Relaxed structures from a DFT study of NH3 adsorbed on α-cristobalite SiO2(101) with 2.4 OSiMe3 and 2.4 OH per nm²

They can include metastable forms and reference structures, such as a clean host or a free molecule. Learned potentials proposed many of the starting structures, and made any amorphous part.

A slab (C12H51NO64Si36), relaxed in r2SCAN+rVV10 with the first 40 atoms held:
164
Lattice="12.8567 0 0 -2.0524 12.6918 0 0 0 29" pbc="T T F"
H 7.08 2.814 5
H 3.353 5.987 5
H -0.375 9.16 5
H 8.755 12.333 5
H 1.73 0.184 5.474
H 10.859 3.357 5.474
H 7.132 6.53 5.474
H 3.405 9.703 5.474
O 5.86 1.102 6.332
O 2.133 4.275 6.332
O 11.262 7.448 6.332
O 7.535 10.621 6.332
Si 6.589 2.542 6.355
Si 2.862 5.715 6.355
Si -0.866 8.888 6.355
Si 8.264 12.061 6.355
Si 2.254 0.294 6.843
O 9.267 0.518 6.773
Si 11.383 3.467 6.843
O 5.539 3.691 6.773
Si 7.656 6.64 6.843
O 1.812 6.864 6.773
Si 3.929 9.813 6.843
O 10.941 10.037 6.773
O 0 2.816 6.898
O 9.129 5.989 6.898
O 5.402 9.162 6.898
O 1.675 12.335 6.898
Si 5.232 0.017 7.345
O 2.383 1.84 7.29
Si 1.505 3.19 7.345
O 11.512 5.013 7.29
Si 10.634 6.363 7.345
O 7.785 8.186 7.29
Si 6.907 9.536 7.345
O 4.058 11.358 7.29
O 7.806 2.577 7.414
O 4.078 5.75 7.414
O 0.351 8.923 7.414
O 9.48 12.096 7.414
Si 9.104 1.723 7.833
Si 5.376 4.891 7.846
Si 1.65 8.067 7.841
O 10.411 2.672 7.866
O 6.681 5.843 7.865
O 2.954 9.02 7.865
Si 10.776 11.236 7.85
O -0.773 12.188 7.866
O 5.284 0.647 8.83
O 1.536 3.808 8.845
O 10.68 7.001 8.829
O 6.916 10.13 8.859
O 8.886 1.127 9.31
O 5.174 4.276 9.324
O 1.454 7.473 9.326
O 10.563 10.652 9.341
O 9.543 5.108 10.21
O 2.09 11.442 10.222
Si 4.815 0.219 10.31
O 0.452 1.914 10.276
Si 1.102 3.392 10.344
Si 10.214 6.576 10.314
O 5.83 8.257 10.335
Si 6.48 9.729 10.368
O 11.079 0.578 10.686
O 7.352 3.726 10.744
Si 9.593 1.194 10.755
O 3.706 1.259 10.849
Si 5.853 4.329 10.79
O 3.62 6.931 10.768
Si 2.131 7.535 10.79
O -0.134 10.109 10.758
Si -1.637 10.694 10.818
O 0.001 4.42 10.93
O 9.122 7.625 10.867
O 5.397 10.788 10.946
O 6.066 0.265 11.324
Si 12.545 0.905 11.288
O 9.706 2.713 11.307
O 2.368 3.445 11.345
Si 8.846 4.081 11.252
O 5.95 5.843 11.337
O 11.479 6.603 11.313
Si 1.362 10.441 11.266
Si 5.101 7.23 11.366
O 2.183 9.055 11.351
O 7.752 9.794 11.366
O -1.545 12.209 11.387
O 8.688 0.32 11.752
Si 3.612 2.536 11.838
O 4.961 3.422 11.785
Si -0.116 5.747 11.849
O 1.226 6.641 11.777
O 10.334 9.791 11.815
Si 8.991 8.889 11.871
Si 5.292 12.12 11.85
O 12.477 1.519 12.787
O 8.879 4.687 12.757
O 1.386 11.07 12.769
H 12.114 2.403 12.899
H 8.35 5.472 12.935
O 5.109 7.751 12.872
H 1.033 11.957 12.897
O 3.378 1.986 13.333
H 4.401 8.322 13.336
O -0.319 5.344 13.394
O 8.772 8.353 13.365
O 5.119 11.808 13.426
H 7.59 2.288 13.5
H -0.026 8.411 13.517
H 11.13 8.138 13.879
H 5.973 1.818 14.015
H 2.463 9.349 13.98
H 3.832 10.212 14.118
H 3.782 4.94 14.212
H 6.678 6.223 14.222
N 3.441 9.28 14.234
H 6.213 9.645 14.177
C 7.022 1.831 14.313
C -0.719 8.045 14.281
H 7.932 12.035 14.255
H 9.91 1.092 14.377
H 0.895 3.527 14.458
Si 7.655 0.119 14.681
H 5.189 4.014 14.723
H 2.176 6.705 14.677
C 9.522 0.165 14.805
Si -0.262 6.305 14.757
Si 3.169 2.617 14.859
C 4.137 4.207 14.941
Si 8.08 8.159 14.855
H 8.181 5.654 15.004
C 7.411 6.428 15.008
H 0.84 1.869 15.053
H -0.638 8.717 15.14
C 6.723 9.396 15.104
H 7.125 2.487 15.183
C 1.349 2.829 15.162
H 3.491 9.047 15.219
C 1.466 6.388 15.446
H 7.126 10.31 15.54
H 10.426 5.443 15.576
H 9.862 0.109 15.842
H 5.981 8.993 15.799
H 3.44 0.374 15.864
H 4.078 4.671 15.929
H 1.815 5.443 15.857
C 11.446 5.476 15.963
H 6.878 6.341 15.96
H 9.798 9.483 16.032
H 4.905 1.336 16.093
C 3.818 1.377 16.084
H 11.773 4.444 16.112
H 3.753 11.928 16.076
H 1.168 3.197 16.176
H 1.491 7.131 16.25
H 10.157 7.762 16.206
C 9.354 8.494 16.173
C 4.817 12.12 16.225
H 5.289 11.189 16.538
H 11.431 5.967 16.938
H 6.962 0.142 17.048
H 3.485 1.638 17.092
H 8.857 8.491 17.148

A slab (C12H51NO64Si36), relaxed in r2SCAN+rVV10 with the first 40 atoms held:
164
Lattice="12.8567 0 0 -2.0524 12.6918 0 0 0 29" pbc="T T F"
H 7.08 2.814 5
H 3.353 5.987 5
H -0.375 9.16 5
H 8.755 12.333 5
H 1.73 0.184 5.474
H 10.859 3.357 5.474
H 7.132 6.53 5.474
H 3.405 9.703 5.474
O 5.86 1.102 6.332
O 2.133 4.275 6.332
O 11.262 7.448 6.332
O 7.535 10.621 6.332
Si 6.589 2.542 6.355
Si 2.862 5.715 6.355
Si -0.866 8.888 6.355
Si 8.264 12.061 6.355
Si 2.254 0.294 6.843
O 9.267 0.518 6.773
Si 11.383 3.467 6.843
O 5.539 3.691 6.773
Si 7.656 6.64 6.843
O 1.812 6.864 6.773
Si 3.929 9.813 6.843
O 10.941 10.037 6.773
O 0 2.816 6.898
O 9.129 5.989 6.898
O 5.402 9.162 6.898
O 1.675 12.335 6.898
Si 5.232 0.017 7.345
O 2.383 1.84 7.29
Si 1.505 3.19 7.345
O 11.512 5.013 7.29
Si 10.634 6.363 7.345
O 7.785 8.186 7.29
Si 6.907 9.536 7.345
O 4.058 11.358 7.29
O 7.806 2.577 7.414
O 4.078 5.75 7.414
O 0.351 8.923 7.414
O 9.48 12.096 7.414
Si 9.104 1.723 7.833
Si 5.376 4.891 7.846
Si 1.65 8.067 7.841
O 10.411 2.672 7.866
O 6.681 5.843 7.865
O 2.954 9.02 7.865
Si 10.776 11.236 7.85
O -0.773 12.188 7.866
O 5.284 0.646 8.831
O 1.535 3.808 8.845
O 10.68 7.001 8.829
O 6.916 10.13 8.859
O 8.887 1.127 9.31
O 5.173 4.276 9.323
O 1.454 7.473 9.326
O 10.563 10.652 9.341
O 9.541 5.107 10.208
O 2.088 11.442 10.222
Si 4.814 0.219 10.31
O 0.451 1.914 10.277
Si 1.102 3.391 10.344
Si 10.213 6.576 10.313
O 5.827 8.258 10.335
Si 6.479 9.729 10.368
O 11.078 0.577 10.688
O 7.352 3.726 10.743
Si 9.593 1.194 10.755
O 3.705 1.26 10.848
Si 5.852 4.329 10.789
O 3.619 6.93 10.771
Si 2.13 7.535 10.79
O -0.135 10.108 10.759
Si -1.638 10.694 10.818
O 0 4.42 10.931
O 9.121 7.624 10.866
O 5.396 10.788 10.945
O 6.065 0.266 11.324
Si 12.545 0.905 11.288
O 9.706 2.714 11.307
O 2.368 3.445 11.346
Si 8.846 4.082 11.251
O 5.95 5.842 11.335
O 11.477 6.602 11.313
Si 1.361 10.441 11.266
Si 5.101 7.229 11.366
O 2.182 9.056 11.351
O 7.749 9.793 11.367
O -1.545 12.209 11.388
O 8.687 0.321 11.752
Si 3.612 2.536 11.838
O 4.961 3.422 11.784
Si -0.118 5.747 11.849
O 1.224 6.642 11.777
O 10.332 9.79 11.815
Si 8.989 8.889 11.871
Si 5.291 12.121 11.85
O 12.477 1.519 12.788
O 8.879 4.691 12.755
O 1.386 11.07 12.77
H 12.111 2.402 12.9
H 8.345 5.472 12.932
O 5.11 7.749 12.873
H 1.027 11.954 12.899
O 3.38 1.986 13.333
H 4.401 8.321 13.335
O -0.322 5.345 13.395
O 8.772 8.352 13.364
O 5.118 11.808 13.427
H 7.594 2.289 13.501
H -0.031 8.412 13.516
H 11.127 8.139 13.883
H 5.976 1.819 14.014
H 2.464 9.349 13.972
H 3.835 10.209 14.117
H 3.785 4.943 14.208
H 6.678 6.222 14.217
N 3.442 9.277 14.229
H 6.215 9.649 14.172
C 7.025 1.831 14.313
C -0.722 8.046 14.283
H 7.931 12.033 14.254
H 9.912 1.09 14.379
H 0.896 3.53 14.457
Si 7.656 0.119 14.681
H 5.191 4.016 14.718
H 2.175 6.71 14.674
C 9.522 0.163 14.805
Si -0.263 6.306 14.758
Si 3.17 2.62 14.858
C 4.139 4.21 14.938
Si 8.077 8.158 14.854
H 8.179 5.653 15.002
C 7.409 6.427 15.005
H 0.842 1.873 15.055
H -0.639 8.719 15.14
C 6.72 9.395 15.101
H 7.127 2.487 15.183
C 1.351 2.833 15.162
H 3.487 9.043 15.214
C 1.467 6.392 15.444
H 7.122 10.307 15.542
H 10.427 5.442 15.58
H 9.863 0.103 15.842
H 5.975 8.99 15.79
H 3.439 0.381 15.871
H 4.082 4.675 15.925
H 1.817 5.447 15.854
C 11.448 5.476 15.966
H 6.873 6.339 15.955
H 9.793 9.481 16.035
H 4.907 1.339 16.093
C 3.819 1.383 16.086
H 11.777 4.445 16.115
H 3.753 11.932 16.079
H 1.17 3.202 16.175
H 1.492 7.135 16.248
H 10.152 7.761 16.208
C 9.349 8.492 16.174
C 4.818 12.122 16.226
H 5.288 11.19 16.538
H 11.433 5.967 16.941
H 6.965 0.143 17.049
H 3.49 1.649 17.094
H 8.85 8.489 17.148

A slab (C12H51NO64Si36), relaxed in r2SCAN+rVV10 with the first 40 atoms held:
164
Lattice="12.8567 0 0 -2.0524 12.6918 0 0 0 29" pbc="T T F"
H 7.08 2.814 5
H 3.353 5.987 5
H -0.375 9.16 5
H 8.755 12.333 5
H 1.73 0.184 5.474
H 10.859 3.357 5.474
H 7.132 6.53 5.474
H 3.405 9.703 5.474
O 5.86 1.102 6.332
O 2.133 4.275 6.332
O 11.262 7.448 6.332
O 7.535 10.621 6.332
Si 6.589 2.542 6.355
Si 2.862 5.715 6.355
Si -0.866 8.888 6.355
Si 8.264 12.061 6.355
Si 2.254 0.294 6.843
O 9.267 0.518 6.773
Si 11.383 3.467 6.843
O 5.539 3.691 6.773
Si 7.656 6.64 6.843
O 1.812 6.864 6.773
Si 3.929 9.813 6.843
O 10.941 10.037 6.773
O 0 2.816 6.898
O 9.129 5.989 6.898
O 5.402 9.162 6.898
O 1.675 12.335 6.898
Si 5.232 0.017 7.345
O 2.383 1.84 7.29
Si 1.505 3.19 7.345
O 11.512 5.013 7.29
Si 10.634 6.363 7.345
O 7.785 8.186 7.29
Si 6.907 9.536 7.345
O 4.058 11.358 7.29
O 7.806 2.577 7.414
O 4.078 5.75 7.414
O 0.351 8.923 7.414
O 9.48 12.096 7.414
Si 9.106 1.72 7.839
Si 5.375 4.893 7.843
Si 1.649 8.07 7.835
O 10.408 2.676 7.866
O 6.682 5.843 7.867
O 2.958 9.015 7.865
Si 10.777 11.234 7.851
O -0.774 12.188 7.865
O 5.287 0.64 8.836
O 10.684 7.004 8.827
O 6.951 10.153 8.843
O 1.497 3.787 8.861
O 8.914 1.111 9.315
O 5.157 4.303 9.329
O 1.43 7.487 9.319
O 10.582 10.614 9.329
O 9.618 5.083 10.228
O 5.891 8.225 10.248
O 2.09 11.424 10.204
Si 4.826 0.193 10.316
Si 10.255 6.568 10.317
Si 6.517 9.712 10.333
O 0.462 1.911 10.37
Si 1.111 3.383 10.385
O 3.642 6.94 10.649
O 11.101 0.575 10.746
O 7.367 3.781 10.674
Si 9.606 1.159 10.773
Si 5.856 4.332 10.783
Si 2.154 7.548 10.757
O -0.108 10.053 10.763
Si -1.606 10.664 10.802
O 3.73 1.232 10.881
O 9.139 7.585 10.886
O 5.396 10.724 10.911
O 0.042 4.424 11.023
Si 8.854 4.072 11.232
O 6.087 0.212 11.323
O 9.653 2.678 11.335
O 2.428 3.455 11.324
O 11.531 6.626 11.3
Si 5.108 7.232 11.259
O 2.245 9.057 11.342
O 7.767 9.766 11.349
Si 1.383 10.427 11.27
O -1.492 12.179 11.336
Si 12.572 0.874 11.379
O 5.914 5.838 11.384
O 8.7 0.252 11.746
Si 3.644 2.528 11.844
O 5.016 3.386 11.777
O 1.291 6.646 11.766
O 10.348 9.77 11.803
Si 5.306 12.049 11.837
Si -0.071 5.788 11.878
Si 9.009 8.871 11.867
O 8.839 4.672 12.745
O 5.034 7.847 12.759
O 1.411 11.073 12.76
O 12.551 1.37 12.891
H 8.417 5.525 12.89
H 4.668 8.73 12.872
H 0.983 11.926 12.885
H 11.885 2 13.334
H 0.078 8.642 13.289
O 3.418 2.026 13.354
O 8.75 8.338 13.356
O 5.142 11.63 13.384
O -0.284 5.546 13.466
H 7.683 2.042 13.639
H 11.291 8.359 13.848
H 5.995 1.681 13.977
H 9.998 3.117 14.009
H 11.406 3.921 14.136
C -0.519 8.324 14.146
N 10.977 3.005 14.244
H 4.054 4.976 14.167
H 2.444 6.929 14.23
H 9.903 0.158 14.345
C 7.006 1.61 14.382
H 1.051 3.759 14.376
H 6.38 9.776 14.477
H 5.381 3.943 14.691
Si 0.026 6.639 14.704
H 7.248 5.941 14.794
Si 5.428 12.537 14.754
Si 3.254 2.719 14.858
C 4.349 4.229 14.907
Si 8.248 8.197 14.925
H -0.364 9.068 14.931
H 0.89 2.153 15.075
C 1.456 3.086 15.132
H 8.989 5.798 15.079
C 1.838 6.71 15.112
H 5.784 8.227 15.062
H 11.04 2.749 15.222
C 6.575 8.968 15.182
C 7.243 12.512 15.188
H 7.06 2.236 15.277
C 8.1 6.381 15.322
H 7.598 11.525 15.486
H 2.203 5.785 15.554
H 9.729 10.039 15.664
H 2.006 7.514 15.834
H 3.343 11.713 15.769
H 4.33 4.71 15.889
H 3.286 0.518 15.98
H 9.48 0.501 16.025
H 10.87 5.979 16.026
C 9.494 9.035 16.029
H 4.859 1.305 16.134
C 3.785 1.478 16.136
H 1.298 3.532 16.118
H 10.429 8.482 16.099
C 4.385 11.768 16.086
C -0.91 6.019 16.191
H 6.513 9.377 16.193
H 4.723 10.752 16.291
H 7.904 6.258 16.391
H -0.573 5.016 16.465
H -0.729 6.672 17.049
H 9.086 9.133 17.038
H 4.427 12.333 17.02
H 3.506 1.833 17.132

A slab (C12H51NO64Si36), relaxed in r2SCAN+rVV10 with the first 40 atoms held:
164
Lattice="12.8567 0 0 -2.0524 12.6918 0 0 0 29" pbc="T T F"
H 7.08 2.814 5
H 3.353 5.987 5
H -0.375 9.16 5
H 8.755 12.333 5
H 1.73 0.184 5.474
H 10.859 3.357 5.474
H 7.132 6.53 5.474
H 3.405 9.703 5.474
O 5.86 1.102 6.332
O 2.133 4.275 6.332
O 11.262 7.448 6.332
O 7.535 10.621 6.332
Si 6.589 2.542 6.355
Si 2.862 5.715 6.355
Si -0.866 8.888 6.355
Si 8.264 12.061 6.355
Si 2.254 0.294 6.843
O 9.267 0.518 6.773
Si 11.383 3.467 6.843
O 5.539 3.691 6.773
Si 7.656 6.64 6.843
O 1.812 6.864 6.773
Si 3.929 9.813 6.843
O 10.941 10.037 6.773
O 0 2.816 6.898
O 9.129 5.989 6.898
O 5.402 9.162 6.898
O 1.675 12.335 6.898
Si 5.232 0.017 7.345
O 2.383 1.84 7.29
Si 1.505 3.19 7.345
O 11.512 5.013 7.29
Si 10.634 6.363 7.345
O 7.785 8.186 7.29
Si 6.907 9.536 7.345
O 4.058 11.358 7.29
O 7.806 2.577 7.414
O 4.078 5.75 7.414
O 0.351 8.923 7.414
O 9.48 12.096 7.414
Si 9.102 1.719 7.835
Si 5.378 4.89 7.85
Si 1.648 8.07 7.836
O 10.41 2.668 7.867
O 6.68 5.846 7.865
O 2.957 9.015 7.866
Si 10.778 11.236 7.852
O -0.774 12.192 7.865
O 5.288 0.633 8.838
O 10.674 6.99 8.834
O 6.949 10.151 8.843
O 1.506 3.817 8.851
O 8.881 1.087 9.297
O 5.191 4.286 9.334
O 1.416 7.492 9.32
O 10.593 10.651 9.346
O 9.601 5.076 10.245
O 2.155 11.382 10.225
Si 4.859 0.168 10.321
O 0.481 1.885 10.264
Si 10.248 6.551 10.331
O 5.914 8.213 10.261
Si 6.533 9.703 10.337
Si 1.128 3.363 10.356
O 11.1 0.533 10.645
O 3.645 6.953 10.614
Si 9.606 1.138 10.734
O 7.388 3.767 10.737
Si 5.879 4.318 10.8
Si 2.147 7.521 10.754
O -0.096 10.112 10.776
Si -1.605 10.682 10.825
O 3.74 1.179 10.896
O 9.171 7.598 10.909
O 5.408 10.71 10.921
O 0.033 4.331 11.068
O 6.126 0.217 11.318
Si 12.552 0.881 11.263
O 9.711 2.652 11.275
O 2.429 3.398 11.31
Si 8.886 4.054 11.287
O 11.557 6.583 11.28
Si 5.105 7.224 11.257
O 7.792 9.775 11.337
Si 1.405 10.419 11.295
O 5.883 5.822 11.391
O 2.201 9.013 11.385
O -1.534 12.196 11.409
O 8.736 0.232 11.742
O 1.312 6.56 11.736
Si 3.659 2.49 11.839
O 5.017 3.356 11.77
O 10.367 9.776 11.816
Si 5.333 12.04 11.839
Si -0.069 5.737 11.876
Si 9.022 8.878 11.887
O 12.431 1.558 12.744
H 12.324 2.515 12.731
O 8.894 4.659 12.769
O 4.993 7.843 12.753
O 1.447 11.071 12.781
H 4.631 8.728 12.854
H 1.103 11.963 12.894
H 0.015 8.577 13.234
O 3.412 1.992 13.35
O 8.762 8.423 13.392
O 5.158 11.631 13.386
H 9.41 4.155 13.467
O -0.276 5.486 13.464
H 7.748 2.055 13.7
H 11.252 8.287 13.856
H 6.05 1.683 13.979
C -0.548 8.268 14.117
H 4.045 4.945 14.167
H 2.442 6.896 14.208
H 9.926 0.016 14.304
H 10.601 2.368 14.333
C 7.049 1.604 14.411
H 1.067 3.758 14.374
H 6.342 9.729 14.517
N 10.408 3.334 14.579
H 11.292 3.835 14.567
H 7.372 5.894 14.643
H 5.374 3.92 14.691
Si 0.024 6.599 14.691
Si 5.453 12.522 14.763
Si 3.252 2.686 14.854
C 4.34 4.197 14.907
Si 8.241 8.175 14.937
H -0.374 9.027 14.885
H 0.869 2.132 15.037
C 1.449 3.055 15.115
H 9.073 5.836 15.053
C 1.836 6.689 15.092
H 5.776 8.156 15.061
C 6.551 8.909 15.205
C 7.272 12.454 15.181
H 7.074 2.213 15.32
C 8.14 6.351 15.272
H 10.072 3.341 15.535
H 7.588 11.47 15.528
H 2.208 5.774 15.552
H 2 7.507 15.8
H 9.656 10.034 15.777
H 3.365 11.702 15.776
H 4.319 4.678 15.888
H 3.271 0.483 15.977
H 9.56 0.479 15.973
H 4.85 1.261 16.116
C 3.776 1.44 16.129
H 1.28 3.481 16.108
H 10.881 5.978 16.055
H 10.415 8.483 16.122
C 9.458 9.004 16.086
C 4.408 11.754 16.094
C -0.895 5.999 16.198
H 6.473 9.292 16.226
H 7.877 6.18 16.32
H 4.743 10.736 16.296
H -0.565 4.999 16.489
H -0.689 6.666 17.04
H 4.45 12.318 17.029
H 3.51 1.797 17.127
H 9.055 9.032 17.102
